Relaxed structures: P-1 CaGe2O5(100) on P43212 SiO2(001)

3 cells of CaGe2O5(100) on 2 of SiO2(001), with [011] along [100]; the film is strained by +4.9% and −1.9% in the plane and −0.5% along its normal. The learned potential PET-MAD placed the film on the substrate, for up to three pairs of terminations. DFT then relaxed up to 6 Å on each side of the interface, with the rest of the substrate held and the rest of the film rigid, and the same atoms of each slab alone.

The interface (24 Ca, 48 Ge, 228 O and 54 Si atoms), relaxed in r2SCAN+rVV10:
354
Lattice="7.5179 0 0 0 15.0357 0 0 0 53.76" pbc="T T F"
O 5.375 6.281 7.422
O 5.375 13.799 7.422
O 0.592 6.908 7.798
O 0.592 14.426 7.798
Si 6.454 6.85 8.336
Si 6.454 14.368 8.336
Si 1.914 6.713 8.606
Si 1.914 14.231 8.606
O 0.964 2.485 8.825
O 0.964 10.003 8.825
O 6.214 0.905 8.868
O 6.214 8.423 8.868
O 2.409 5.284 9.028
O 2.409 12.802 9.028
O 2.803 0.404 9.067
O 2.803 7.922 9.067
Si 7.017 2.239 9.161
Si 7.017 9.757 9.161
O 6.764 6.007 9.75
O 6.764 13.525 9.75
O 6.081 3.348 9.825
O 6.081 10.866 9.825
O 3.204 2.929 10.041
O 3.204 10.447 10.041
Si 3.009 4.482 10.339
Si 3.009 12 10.339
Si 2.874 1.401 10.372
Si 2.874 8.919 10.372
Si 6.018 4.818 10.54
Si 6.018 12.335 10.54
O 4.439 5.111 10.75
O 4.439 12.629 10.75
O 4.156 0.876 11.199
O 4.156 8.394 11.199
O 1.549 1.097 11.263
O 1.549 8.615 11.263
O 1.935 4.715 11.511
O 1.935 12.232 11.511
O 6.809 4.719 11.952
O 6.809 12.237 11.952
O 6.627 0.901 12.075
O 6.627 8.418 12.075
Si 0.643 0.648 12.529
Si 5.066 0.898 12.514
Si 0.643 8.166 12.529
Si 5.066 8.415 12.514
Si 0.752 5.071 12.551
Si 0.752 12.588 12.551
O 0.88 6.628 12.954
O 0.88 14.146 12.954
O 4.701 7.082 13.331
O 4.701 14.6 13.331
O 4.783 2.212 13.405
O 4.783 9.73 13.405
O 1.024 1.547 13.8
O 1.024 9.065 13.8
O 0.942 4.195 13.875
O 0.942 11.713 13.875
O 4.639 4.649 14.252
O 4.639 12.167 14.252
Si 1.319 2.858 14.687
Si 4.401 3.117 14.677
Si 4.659 6.199 14.668
Si 1.319 10.376 14.687
Si 4.401 10.635 14.677
Si 4.659 13.717 14.668
O 2.869 2.878 15.102
O 2.869 10.396 15.102
O 3.323 6.575 15.479
O 3.323 14.093 15.479
O 5.971 6.494 15.554
O 5.971 14.011 15.554
O 5.306 2.735 15.949
O 5.306 10.253 15.949
O 0.436 2.817 16.024
O 0.436 10.334 16.024
O 0.89 6.638 16.401
O 0.89 14.155 16.401
Si 6.617 2.44 16.836
Si 2.44 6.617 16.816
Si 6.876 6.876 16.826
Si 6.617 9.958 16.836
Si 2.44 14.135 16.816
Si 6.876 14.394 16.826
O 6.638 0.89 17.251
O 6.638 8.408 17.251
O 2.817 0.436 17.628
O 2.817 7.954 17.628
O 2.735 5.306 17.703
O 2.735 12.823 17.703
O 6.494 5.971 18.098
O 6.494 13.489 18.098
O 6.575 3.323 18.173
O 6.575 10.841 18.173
O 2.878 2.869 18.55
O 2.878 10.387 18.55
Si 2.858 1.319 18.965
Si 3.117 4.401 18.975
Si 6.199 4.659 18.985
Si 2.858 8.837 18.965
Si 3.117 11.918 18.975
Si 6.199 12.177 18.985
O 4.649 4.639 19.4
O 4.649 12.157 19.4
O 4.195 0.942 19.777
O 4.195 8.46 19.777
O 1.547 1.024 19.852
O 1.547 8.542 19.852
O 2.212 4.783 20.247
O 2.212 12.301 20.247
O 7.082 4.701 20.322
O 7.082 12.219 20.322
O 6.628 0.88 20.698
O 6.628 8.398 20.698
Si 0.653 0.639 21.116
Si 5.069 0.818 21.104
Si 0.907 5.105 21.12
Si 0.646 8.188 21.148
Si 5.059 8.283 21.132
Si 0.899 12.59 21.129
O 0.966 14.152 21.473
O 0.887 6.648 21.556
O 4.509 14.443 21.689
O 4.677 6.891 21.888
O 4.648 9.507 22.102
O 4.853 2.024 22.153
O 1.128 1.543 22.379
O 1.054 4.211 22.441
O 1.018 9.089 22.439
O 0.827 11.707 22.462
O 4.799 11.994 22.773
O 5.003 4.514 23.024
Si 4.943 13.567 22.96
Si 1.48 2.883 23.217
O 6.474 14.001 23.171
Si 4.785 6.104 23.322
Si 1.245 10.417 23.343
Si 4.348 10.528 23.295
Si 4.605 3.002 23.413
O 3.014 2.888 23.731
O 2.8 10.638 23.691
O 6.083 6.753 24.034
O 3.445 6.19 24.235
O 1.382 13.865 24.189
O 4.018 14.063 24.228
O 0.575 2.877 24.543
O 5.185 10.08 24.605
Si 7.285 13.958 24.57
O 5.481 2.482 24.692
O 0.324 10.431 24.674
Si 2.66 14.363 24.968
O 7.086 0.434 25.204
O 0.976 6.398 25.182
Si 6.93 2.033 25.284
Si 2.515 6.956 25.355
O 2.678 8.505 25.362
Si 6.894 6.764 25.46
Si 6.535 9.969 25.497
O 6.737 12.933 25.593
O 6.803 8.385 25.907
O 2.554 0.042 26.312
O 6.4 5.627 26.44
O 7.313 2.395 26.794
O 2.96 6.331 26.876
Ca 1.075 4.486 26.956
Ca 4.017 9.074 27.01
O 6.058 10.585 26.956
Ca 6.646 14.248 27.445
O 2.882 3.381 28.042
O 4.704 13.289 27.957
Ca 4.933 4.877 28.16
O 0.67 12.97 28.24
O 5.399 7.946 28.305
Ge 5.133 11.659 28.285
Ca 2.566 14.269 28.413
O 2.199 8.621 28.533
Ca 7.382 9.238 28.452
O 3.642 10.794 28.477
O 5.918 1.127 28.64
Ge 7.293 2.162 28.579
Ge 2.429 6.887 28.556
O 7.083 3.87 28.737
O 0.912 6.085 28.681
O 1.177 1.49 29.361
O 3.618 0.849 29.647
O 6.259 11.373 29.581
Ge 2.761 2.66 29.672
O 3.645 6.372 29.665
O 1.209 10.764 29.706
O 6.115 5.848 29.878
Ge 0.324 12.428 29.904
Ge 5.242 7.48 30.024
Ge 2.771 9.913 30.019
Ge 5.226 0.152 30.144
Ge 0.186 4.997 30.124
O 6.744 14.2 30.075
O 4.337 3.513 30.293
O 1.78 4.098 30.364
O 4.313 9.077 30.429
O 6.813 8.493 30.476
O 1.775 13.53 30.474
O 4.461 13.898 31.281
O 7 3.796 31.409
O 1.994 8.811 31.364
O 3.306 11.24 31.415
O 5.772 1.262 31.495
Ge 5.454 3.004 31.536
O 0.78 6.202 31.509
Ca 0.685 0.41 31.614
Ge 0.512 7.93 31.596
Ge 3.008 12.955 31.576
Ca 3.143 5.319 31.719
Ca 5.656 10.376 31.695
O 0.039 11.988 31.829
O 2.577 1.93 31.876
O 5.077 6.931 31.898
O 4.908 3.66 33.06
O 7.414 8.672 33.06
O 2.402 13.684 33.06
Ca 4.396 0.198 33.252
Ca 6.902 5.21 33.252
Ca 1.89 10.222 33.252
Ge 2.008 2.655 33.394
Ge 4.514 7.667 33.394
Ge 7.02 12.679 33.394
O 1.766 4.394 33.458
O 4.272 9.406 33.458
O 6.778 14.418 33.458
O 0.514 1.772 33.609
O 3.02 6.784 33.609
O 5.526 11.796 33.609
O 5.674 1.49 34.623
O 3.209 2.114 34.562
O 0.662 6.502 34.623
O 5.715 7.126 34.562
O 3.168 11.514 34.623
O 0.703 12.138 34.562
Ge 7.287 0.614 34.918
Ge 4.78 3.119 34.918
Ge 2.275 5.626 34.918
Ge 7.286 8.131 34.918
Ge 4.781 10.638 34.918
Ge 2.274 13.143 34.918
O 3.887 4.746 35.212
O 6.393 9.758 35.212
O 1.381 14.77 35.212
O 6.351 4.124 35.276
O 1.339 9.136 35.276
O 3.845 14.148 35.276
O 1.527 4.466 36.227
O 4.033 9.478 36.227
O 6.539 14.489 36.227
O 0.275 1.842 36.377
Ge 0.034 3.581 36.442
O 2.781 6.854 36.377
Ge 2.54 8.593 36.442
O 5.287 11.866 36.377
Ge 5.046 13.605 36.442
Ca 2.664 1.023 36.584
Ca 5.17 6.035 36.584
Ca 0.158 11.046 36.584
O 4.655 2.578 36.777
O 7.161 7.59 36.777
O 2.149 12.601 36.777
O 7 4.292 37.967
O 1.988 9.304 37.967
O 4.494 14.316 37.967
Ca 6.487 0.83 38.159
Ca 1.475 5.842 38.159
Ca 3.981 10.854 38.159
Ge 4.1 3.288 38.301
Ge 6.606 8.3 38.301
Ge 1.594 13.312 38.301
O 1.352 0.015 38.365
O 3.858 5.027 38.365
O 6.364 10.039 38.365
O 2.606 2.404 38.516
O 5.112 7.416 38.516
O 0.1 12.428 38.516
O 0.248 2.123 39.529
O 5.3 2.747 39.469
O 2.753 7.135 39.529
O 0.288 7.759 39.469
O 5.26 12.147 39.529
O 2.794 12.771 39.469
Ge 1.86 1.246 39.825
Ge 6.871 3.751 39.825
Ge 4.366 6.258 39.825
Ge 1.859 8.763 39.825
Ge 6.872 11.27 39.825
Ge 4.365 13.775 39.825
O 3.472 0.367 40.119
O 5.978 5.379 40.119
O 0.966 10.391 40.119
O 0.924 4.757 40.182
O 3.43 9.769 40.182
O 5.936 14.781 40.182
O 1.113 0.086 41.133
O 3.619 5.098 41.133
O 6.125 10.11 41.133
O 2.409 2.462 41.327
Ge 2.137 4.205 41.319
O 4.915 7.474 41.327
Ge 4.643 9.217 41.319
O 7.42 12.486 41.327
Ge 7.149 14.229 41.319
Ca 4.748 1.631 41.556
O 6.652 3.168 41.59
Ca 7.254 6.643 41.556
O 1.64 8.18 41.59
Ca 2.242 11.655 41.556
O 4.146 13.192 41.59
O 1.553 4.947 42.826
O 4.059 9.959 42.826
O 6.565 14.97 42.826
Ge 6.392 3.707 43.208
Ge 1.38 8.719 43.208
Ge 3.886 13.731 43.208
Ca 1.359 1.213 43.253
Ca 3.865 6.225 43.253
Ca 6.371 11.237 43.253
O 3.724 0.41 43.639
O 4.86 2.97 43.57
O 6.23 5.422 43.639
O 7.366 7.982 43.57
O 1.218 10.434 43.639
O 2.354 12.994 43.57
O 0.163 2.989 44.08
O 2.669 8.001 44.08
O 5.175 13.013 44.08
O 2.526 2.642 44.529
Ge 1.604 4.141 44.508
O 5.032 7.654 44.529
Ge 4.11 9.152 44.508
O 0.02 12.666 44.529
Ge 6.616 14.164 44.508
O 3.236 4.903 44.982
O 5.742 9.915 44.982
O 0.73 14.927 44.982
Ge 4.143 3.381 45.22
Ge 6.649 8.393 45.22
Ge 1.637 13.404 45.22
Ge 4.059 0.47 45.528
Ge 6.565 5.481 45.528
Ge 1.553 10.493 45.528
O 5.748 0.07 45.671
O 0.736 5.082 45.671
O 3.242 10.094 45.671
O 5.563 4.172 46.031
O 0.551 9.184 46.031
O 3.057 14.196 46.031
O 4.115 1.993 46.331
O 6.621 7.005 46.331
O 1.609 12.016 46.331

The strained slab of P-1 CaGe2O5(100) alone (24 Ca, 48 Ge and 120 O atoms), relaxed in r2SCAN+rVV10:
192
Lattice="7.5179 0 0 0 15.0357 0 0 0 33.6" pbc="T T F"
O 0.549 0.951 7.2
O 3.055 5.963 7.2
O 5.561 10.975 7.2
Ca 1.559 4.261 7.435
Ca 4.065 9.273 7.435
Ca 6.571 14.285 7.435
O 3.022 2.94 8.279
O 5.528 7.952 8.278
O 0.516 12.964 8.279
O 7.096 3.6 8.411
O 2.084 8.612 8.411
O 4.59 13.624 8.412
Ge 7.409 1.863 8.548
Ca 4.728 4.572 8.493
Ge 2.397 6.874 8.548
Ca 7.234 9.584 8.493
Ge 4.903 11.886 8.548
Ca 2.222 14.596 8.493
O 5.845 1.071 8.746
O 0.833 6.083 8.746
O 3.339 11.095 8.747
O 1.085 1.502 9.806
O 3.591 6.515 9.806
O 6.097 11.526 9.806
O 3.54 0.754 9.884
O 6.046 5.766 9.884
O 1.034 10.778 9.885
Ge 2.716 2.477 10.007
Ge 5.222 7.489 10.007
Ge 0.21 12.501 10.007
Ge 5.173 0.017 10.15
O 1.775 4.164 10.239
Ge 0.161 5.029 10.15
O 4.28 9.176 10.239
Ge 2.666 10.041 10.15
O 6.787 14.188 10.239
O 4.266 3.499 10.498
O 6.772 8.511 10.498
O 1.76 13.523 10.498
O 6.997 3.787 11.401
O 1.986 8.798 11.402
O 4.491 13.81 11.402
O 5.721 1.204 11.56
Ge 5.479 2.944 11.629
O 0.709 6.216 11.56
Ge 0.468 7.956 11.629
O 3.215 11.227 11.56
Ge 2.973 12.968 11.629
Ca 0.599 0.347 11.758
Ca 3.105 5.359 11.758
Ca 5.611 10.371 11.758
O 2.565 1.98 11.937
O 5.071 6.992 11.937
O 0.059 12.004 11.937
O 4.902 3.655 13.133
O 7.408 8.667 13.133
O 2.396 13.679 13.133
Ca 4.389 0.193 13.326
Ca 6.895 5.205 13.326
Ca 1.883 10.217 13.326
Ge 2.002 2.651 13.468
O 1.76 4.389 13.531
Ge 4.508 7.662 13.468
O 4.266 9.401 13.531
Ge 7.013 12.674 13.468
O 6.771 14.413 13.531
O 0.508 1.767 13.683
O 3.014 6.779 13.683
O 5.519 11.791 13.683
O 3.202 2.109 14.636
O 5.708 7.121 14.636
O 0.696 12.133 14.636
O 5.667 1.486 14.696
O 0.655 6.497 14.696
O 3.161 11.509 14.696
Ge 7.28 0.609 14.992
Ge 4.773 3.114 14.992
Ge 2.268 5.621 14.992
Ge 7.279 8.126 14.992
Ge 4.774 10.633 14.992
Ge 2.267 13.138 14.992
O 6.344 4.12 15.349
O 3.88 4.742 15.286
O 1.332 9.131 15.349
O 6.386 9.754 15.286
O 3.838 14.143 15.349
O 1.374 14.765 15.286
O 1.52 4.461 16.3
O 4.026 9.473 16.3
O 6.532 14.485 16.3
O 0.269 1.837 16.451
Ge 0.028 3.576 16.516
O 2.775 6.849 16.451
Ge 2.533 8.588 16.516
O 5.281 11.861 16.451
Ge 5.039 13.6 16.516
Ca 2.658 1.018 16.658
Ca 5.164 6.03 16.658
Ca 0.152 11.042 16.658
O 4.648 2.573 16.85
O 7.154 7.585 16.85
O 2.142 12.597 16.85
O 6.993 4.287 18.04
O 1.981 9.299 18.04
O 4.487 14.311 18.04
Ca 6.481 0.826 18.233
Ca 1.469 5.837 18.233
Ca 3.975 10.849 18.233
O 1.345 0.01 18.438
Ge 4.093 3.283 18.374
O 3.851 5.022 18.438
Ge 6.599 8.295 18.374
O 6.357 10.034 18.438
Ge 1.587 13.307 18.374
O 2.599 2.399 18.59
O 5.105 7.411 18.59
O 0.093 12.423 18.59
O 5.294 2.742 19.543
O 0.282 7.754 19.543
O 2.788 12.766 19.543
O 0.241 2.118 19.603
O 2.747 7.13 19.603
O 5.253 12.142 19.603
Ge 1.854 1.241 19.898
Ge 6.865 3.746 19.898
Ge 4.36 6.253 19.898
Ge 1.853 8.758 19.898
Ge 6.866 11.265 19.898
Ge 4.359 13.77 19.898
O 3.466 0.362 20.192
O 5.972 5.374 20.192
O 0.96 10.386 20.192
O 0.918 4.752 20.256
O 3.424 9.764 20.256
O 5.93 14.776 20.256
O 1.106 0.082 21.207
O 3.612 5.093 21.207
O 6.118 10.105 21.207
O 2.402 2.457 21.401
Ge 2.131 4.2 21.393
O 4.908 7.469 21.401
Ge 4.636 9.212 21.393
O 7.414 12.481 21.401
Ge 7.142 14.224 21.393
Ca 4.742 1.626 21.629
Ca 7.247 6.638 21.629
Ca 2.236 11.65 21.629
O 6.646 3.163 21.664
O 1.634 8.175 21.664
O 4.14 13.187 21.664
O 1.546 4.942 22.899
O 4.053 9.954 22.899
O 6.559 14.966 22.899
Ca 1.352 1.208 23.327
Ge 6.385 3.702 23.282
Ca 3.858 6.22 23.327
Ge 1.373 8.714 23.282
Ca 6.364 11.232 23.327
Ge 3.879 13.726 23.282
O 4.853 2.965 23.643
O 7.359 7.977 23.643
O 2.347 12.989 23.643
O 3.717 0.405 23.712
O 6.223 5.417 23.712
O 1.211 10.429 23.712
O 0.156 2.985 24.154
O 2.662 7.996 24.154
O 5.168 13.008 24.154
O 2.519 2.637 24.602
Ge 1.598 4.136 24.582
O 5.025 7.649 24.602
Ge 4.104 9.148 24.582
O 0.013 12.661 24.602
Ge 6.61 14.159 24.582
O 3.229 4.898 25.055
O 5.735 9.91 25.055
O 0.724 14.922 25.055
Ge 4.136 3.376 25.294
Ge 6.642 8.388 25.294
Ge 1.63 13.399 25.294
Ge 4.053 0.465 25.601
Ge 6.558 5.477 25.601
Ge 1.546 10.489 25.601
O 5.742 0.065 25.744
O 0.73 5.077 25.744
O 3.236 10.089 25.744
O 5.556 4.167 26.105
O 0.544 9.179 26.105
O 3.05 14.191 26.105
O 4.108 1.988 26.404
O 6.614 7 26.404
O 1.602 12.011 26.404
